Relaxed structures: amorphous Si50Al34Y16 oxynitride with 15% N

A learned potential made each cell by melting and quenching, and DFT then relaxed it at 0 K.

A cell of the glass, with its volume free (Al13N9O53Si19Y6), relaxed in r2SCAN+rVV10:
100
Lattice="10.8419 0 0 0 10.8419 0 0 0 10.8419" pbc="T T T"
O 5.909 7.075 0.04
O 9.458 4.893 0.207
O 4.833 9.692 0.409
O 3.463 2.897 0.506
N 2.341 0.275 0.61
Y 9.034 9.703 0.57
O 9.664 7.33 0.664
O 8.128 2.83 0.785
Si 2.982 4.404 0.821
Si 0.657 0.467 0.878
Si 6.861 1.866 0.956
Si 9.192 5.924 1.412
O 7.359 0.396 1.481
Si 6.518 7.227 1.546
O 7.244 8.709 1.502
Al 3.39 9.877 1.454
O 1.618 4.614 1.683
O 0.566 1.789 1.809
O 0.08 10.035 1.837
O 5.856 2.573 2.032
O 4.124 4.768 1.977
N 7.596 5.973 1.976
Al 6.188 10.062 2.139
O 2.572 8.683 2.46
O 10.218 5.615 2.62
O 4.557 10.604 2.634
O 5.483 7.427 2.823
Si 4.718 3.41 2.874
Si 0.799 4.986 3.043
Al 1.656 2.062 3.125
Al 1.258 9.602 3.161
N 3.452 2.457 3.445
Al 7.096 5.141 3.537
O 9.157 1.537 3.555
O 2.042 0.315 3.656
O 0.523 3.495 3.78
Y 3.771 6.346 3.771
O 6.853 10.096 3.772
Al 3.793 0.698 3.913
N 5.52 4.382 4.05
O 1.578 6.075 3.95
Al 8.1 0.41 4.292
Al 9.688 2.953 4.322
O 8.58 4.379 4.355
O 0.564 8.913 4.636
O 7.26 6.368 4.855
Y 6.485 8.402 5.035
O 8.965 9.924 5.1
O 7.17 1.527 5.322
O 4.689 0.303 5.394
O 0.327 0.482 5.629
O 3.338 4.798 5.631
Si 8.514 5.559 5.58
O 9.656 6.631 5.639
Si 10.469 9.835 5.637
O 4.416 7.485 5.703
Al 5.01 4.15 5.815
Si 5.831 1.161 6.15
O 9.807 2.703 6.085
Y 0.74 7.057 6.1
O 0.829 4.971 6.569
Si 10.558 1.447 6.768
N 5.294 2.62 6.825
O 8.029 4.816 6.909
Si 2.345 4.796 6.965
O 5.418 5.424 6.992
O 7.105 8.595 7.07
O 10.653 9.171 7.128
Si 4.395 6.705 7.17
O 6.564 0.399 7.449
O 9.373 0.635 7.552
Y 7.964 2.688 7.617
N 2.781 6.356 7.742
O 0.776 1.683 7.942
O 2.811 3.621 7.925
Al 3.968 2.403 8.038
Si 6.978 9.791 8.121
O 5.155 7.331 8.445
Y 7.076 6.083 8.566
Al 9.97 10.1 8.639
O 9.035 6.777 8.966
O 5.65 9.64 9.062
N 3.715 1.148 9.249
N 9.556 2.917 9.195
O 8.217 9.861 9.172
Si 0.052 1.96 9.436
O 7.312 4.133 9.46
Si 2.433 6.595 9.473
O 0.813 6.533 9.633
O 10.484 8.847 9.793
Si 10.226 7.261 9.889
Al 5.076 0.207 9.97
O 3.125 7.937 10.029
Al 4.867 8.233 9.982
O 1.379 2.527 10.182
N 10.507 0.489 10.274
Si 8.635 3.69 10.333
O 6.191 1.467 10.385
O 3.02 5.35 10.372
Si 2.731 1.662 10.52

A cell of the glass, with its volume free (Al13N9O53Si19Y6), relaxed in r2SCAN+rVV10:
100
Lattice="10.6592 0 0 0 10.6592 0 0 0 10.6592" pbc="T T T"
O 6.008 5.952 0.123
O 5.949 2.74 0.246
O 5.932 0.378 0.337
O 5.965 8.669 0.343
O 3.361 1.756 0.47
Al 5.558 4.363 0.674
O 9.571 4.846 0.75
O 3.777 7.345 0.674
Si 10.524 3.357 0.819
N 1.528 3.587 0.82
Al 3.889 9.094 0.807
Al 1.947 7.109 1.004
O 8.343 7.141 1.014
O 2.044 8.977 0.985
Al 6.636 7.254 1.119
O 10.295 10.462 1.191
Si 6.357 1.585 1.328
Si 2.5 2.414 1.648
O 7.866 1.349 1.717
Si 9.454 6.266 1.738
O 0.192 7.076 1.657
Al 1.27 10.189 1.927
Al 9.436 0.989 2.205
O 10.156 2.628 2.218
O 1.735 1.187 2.429
O 4.053 9.892 2.38
N 5.861 4.281 2.489
O 2.286 6.179 2.543
N 5.365 1.561 2.734
O 6.074 7.043 2.736
N 3.26 3.438 2.842
Si 4.894 3.097 3.245
N 9.301 5.744 3.317
O 0.856 9.272 3.346
Si 5.781 5.665 3.448
Si 4.91 0.045 3.456
Si 2.852 5.009 3.485
O 9.879 0.593 3.894
Y 0.625 6.977 3.994
O 4.275 5.619 4.143
O 6.122 9.913 4.09
Y 0.33 2.571 4.605
O 1.694 4.796 4.621
Si 8.453 5.096 4.579
Si 0.202 10.089 4.559
O 8.533 3.424 4.709
O 6.832 5.503 4.749
O 4.13 0.731 4.93
O 4.942 3.221 4.919
O 2.075 7.922 5.223
O 10.052 8.868 5.287
O 1.248 0.301 5.412
O 7.449 8.139 5.604
N 6.813 1.331 5.745
Si 5.246 1.824 5.724
Al 6.658 9.97 5.788
O 9.287 5.628 5.915
Si 8.123 2.396 6.025
Al 2.703 0.971 6.242
O 1.852 2.571 6.204
Si 8.768 8.759 6.309
O 9.685 2.056 6.43
Y 5.675 7.002 6.448
O 3.58 6.326 6.647
O 5.202 9.153 6.585
Si 2.349 7.395 6.685
O 8.229 10.175 6.744
Y 3.259 4.182 6.825
O 4.335 1.969 7.062
O 7.586 3.419 7.169
O 1.102 6.581 7.303
Si 8.981 6.186 7.421
O 9.243 7.775 7.497
O 7.341 5.951 7.587
O 2.707 8.626 7.743
O 2.476 0.548 7.947
O 5.236 4.483 7.957
Si 6.811 4.46 8.104
Y 0.532 2.041 8.209
Al 4.505 9.033 8.255
O 4.962 7.374 8.641
O 2.248 3.599 8.778
N 9.766 5.573 8.756
O 5.871 10.169 8.759
Al 1.829 9.742 8.923
Al 0.58 6.738 8.973
O 0.427 0.202 9.305
Y 4.377 1.299 9.369
O 0.445 8.46 9.487
O 7.531 4.272 9.554
Si 9.141 4.4 9.761
O 3.561 9.788 9.768
N 9.947 2.933 9.943
Al 4.444 6.421 10.016
O 8.27 9.78 10.036
N 1.811 6.053 10.108
Si 6.686 9.857 10.132
Si 2.314 4.463 10.192
Al 10.01 9.764 10.185
O 3.951 4.654 10.516

A cell of the glass, with its volume free (Al13N9O53Si19Y6), relaxed in r2SCAN+rVV10:
100
Lattice="10.8573 0 0 0 10.8573 0 0 0 10.8573" pbc="T T T"
O 5.323 3.705 0.049
O 0.099 0.91 0.492
O 0.698 3.549 0.569
Al 4.296 6.329 0.558
Y 7.409 5.07 0.722
O 2.995 5.218 0.811
O 1.675 9.756 0.824
Y 9.607 2.586 0.918
Al 1.802 6.501 0.864
Si 3.264 9.361 0.983
O 3.213 7.707 1.14
O 5.395 1.259 1.215
N 8.191 7.642 1.201
O 8.15 0.841 1.357
Si 1.119 0.261 1.525
Si 5.24 2.867 1.516
O 5.708 6.341 1.55
O 6.008 9.43 1.669
O 2.281 1.417 1.807
Al 6.524 7.815 1.98
O 8.927 4.39 2.078
O 6.632 3.401 2.183
Y 1.978 3.764 2.333
O 4.028 3.333 2.405
O 1.013 6.055 2.411
O 3.67 10.118 2.423
Al 5.331 0.027 2.527
Al 8.837 8.312 2.792
Si 8.286 0.525 3.002
O 9.12 9.99 3.082
O 0.997 10.758 3.145
Al 7.983 3.496 3.28
Al 2.8 0.646 3.417
N 9.065 2.011 3.576
O 7.298 7.618 3.583
N 6.75 0.312 3.693
O 1.724 8.174 3.742
Si 0.743 6.904 3.792
O 10.027 7.546 3.799
O 4.449 1.157 3.869
O 0.891 2.641 3.931
Al 1.209 9.629 4.502
Si 10.344 2.438 4.706
O 7.411 4.468 4.67
Al 6.988 6.352 4.727
Si 5.757 0.881 4.91
O 2.484 10.722 5.132
N 0.562 6.258 5.334
O 5.422 6.477 5.312
N 9.977 3.925 5.575
O 8.466 6.265 5.748
Al 9.895 7.411 5.69
O 0.151 9.173 5.788
Si 8.507 4.617 5.946
O 10.342 1.349 5.955
O 6.458 1.869 5.968
O 4.973 10.733 5.987
O 4.109 4.392 6.087
Si 0.419 4.907 6.318
Si 3.441 0.235 6.463
O 1.619 3.845 6.471
O 3.342 1.875 6.561
Si 4.61 5.875 6.555
Si 3.103 3.438 6.899
O 3.498 6.862 7.142
O 7.538 10.329 7.119
N 9.194 8.255 7.209
Si 10.564 9.226 7.376
Al 6.696 0.943 7.47
O 8.06 4.311 7.46
Si 10.083 1.345 7.562
O 0.002 5.49 7.773
O 5.667 5.526 7.81
O 6.404 8.013 7.843
Si 7.792 8.958 7.904
N 3.156 10.378 7.946
O 8.472 1.754 7.999
O 10.406 10.688 8.023
O 0.78 8.326 8.202
O 0.087 2.33 8.47
O 6.267 2.702 8.53
O 3.323 3.663 8.52
Si 7.826 3.194 8.59
Y 2.972 8.161 8.727
Si 6.026 6.758 8.793
O 5.728 0.282 8.869
Al 0.192 6.77 8.938
Si 4.118 0.042 9.252
Al 4.743 3.004 9.389
N 8.026 9.124 9.607
O 3.729 1.567 9.793
O 7.291 6.476 9.796
O 4.732 6.905 9.793
Y 1.604 2.426 9.905
O 1.572 6.806 10.035
O 8.305 3.515 10.096
O 9.779 6.899 10.07
Si 8.441 7.701 10.39
N 4.103 9.72 10.44
Y 6.788 10.552 10.809

A cell of the glass, with its volume free (Al13N9O53Si19Y6), relaxed in r2SCAN+rVV10:
100
Lattice="10.979 0 0 0 10.979 0 0 0 10.979" pbc="T T T"
O 6.872 3.708 0.357
O 9.586 4.366 0.366
O 8.603 6.629 0.716
O 1.956 4.601 0.842
Si 10.094 5.836 0.852
Y 5.335 2.287 0.983
O 1.805 8.696 1.091
Al 0.184 9.524 1.259
O 7.002 1.053 1.394
O 9.598 1.272 1.352
Si 2.467 10.237 1.354
Al 6.998 7.049 1.513
Al 0.345 1.634 1.666
N 1.083 0.02 1.908
O 3.61 6.135 2.014
Si 2.96 4.637 2.125
O 10.069 8.67 2.246
Si 8.291 1.151 2.325
O 3.911 3.385 2.267
O 3.742 10.267 2.323
O 10.607 5.616 2.372
O 7.362 8.487 2.463
O 0.321 2.973 2.768
O 6.383 6.309 2.973
Si 8.796 9.062 3.063
Si 0.225 4.439 3.321
Al 4.668 6.481 3.374
N 8.409 10.689 3.37
O 8.125 2.35 3.471
O 1.893 4.85 3.56
Al 4.506 9.967 3.829
O 5.684 0.344 3.884
O 4.848 8.173 3.905
Al 6.795 7.767 4.18
O 8.744 8.065 4.411
Si 7.073 10.783 4.444
O 4.216 5.283 4.55
O 10.449 4.612 4.727
Al 7.745 2.614 5.129
Si 2.755 5.023 5.126
O 6.688 9.37 5.125
O 3.974 10.054 5.568
O 7.789 0.768 5.661
O 6.369 6.892 5.667
O 10.521 0.337 5.802
O 6.179 3.083 5.798
O 2.357 3.718 5.944
O 2.327 6.353 5.933
Al 9.367 7.869 6.076
Si 9.788 4.797 6.202
O 2.029 0.533 6.317
O 8.889 6.153 6.341
Si 9.096 0.035 6.497
N 8.645 3.566 6.503
Y 5.135 8.4 6.614
Si 3.484 0.086 6.746
O 0 7.785 6.678
O 4.398 1.394 6.916
Si 0.606 0.698 7.028
N 8.852 9.432 6.989
Y 6.748 5.365 7.064
Si 5.426 2.599 7.164
O 0.149 4.985 7.173
Al 1.143 6.582 7.177
Al 1.41 3.652 7.426
O 0.476 2.208 7.591
O 9.144 0.992 7.791
Al 8.344 2.492 7.944
N 5.053 3.993 7.991
O 6.371 9.666 8.007
O 6.645 1.793 8.076
O 3.583 10.187 8.123
O 5.632 6.938 8.217
O 0.412 10.679 8.292
Si 7.946 9.265 8.44
O 1.58 7.24 8.723
N 2.229 4.172 8.922
Y 10.848 8.569 8.917
Al 6.493 0.23 8.988
N 8.557 7.83 9.028
Si 3.912 4.235 9.201
O 7.977 5.234 9.447
O 8.047 10.548 9.509
O 8.733 2.735 9.607
Si 5.066 7.125 9.754
Si 3.933 10.042 9.787
Y 10.164 0.817 9.945
O 5.151 0.17 10.032
O 4.16 5.723 9.965
Si 7.878 6.774 10.091
N 4.031 8.391 10.05
O 3.869 3.081 10.434
Al 2.008 3.314 10.545
Si 8.22 3.959 10.545
O 10.507 9.801 10.661
Y 2.278 6.868 10.82
N 6.386 7.085 10.804
O 2.839 10.716 10.79
O 0.052 6.698 10.884
O 0.802 2.137 10.96
